Relaxed crystal structures

Gd2CuO4 (I4/mmm), relaxed in r2SCAN+U:
{"group": "I4/mmm", "cell": {"a": 3.888, "c": 11.845}, "sites": [["Gd", "4e", 0, 0, 0.35], ["Cu", "2a", 0, 0, 0], ["O", "4c", 0, 0.5, 0], ["O", "4d", 0, 0.5, 0.25]]}
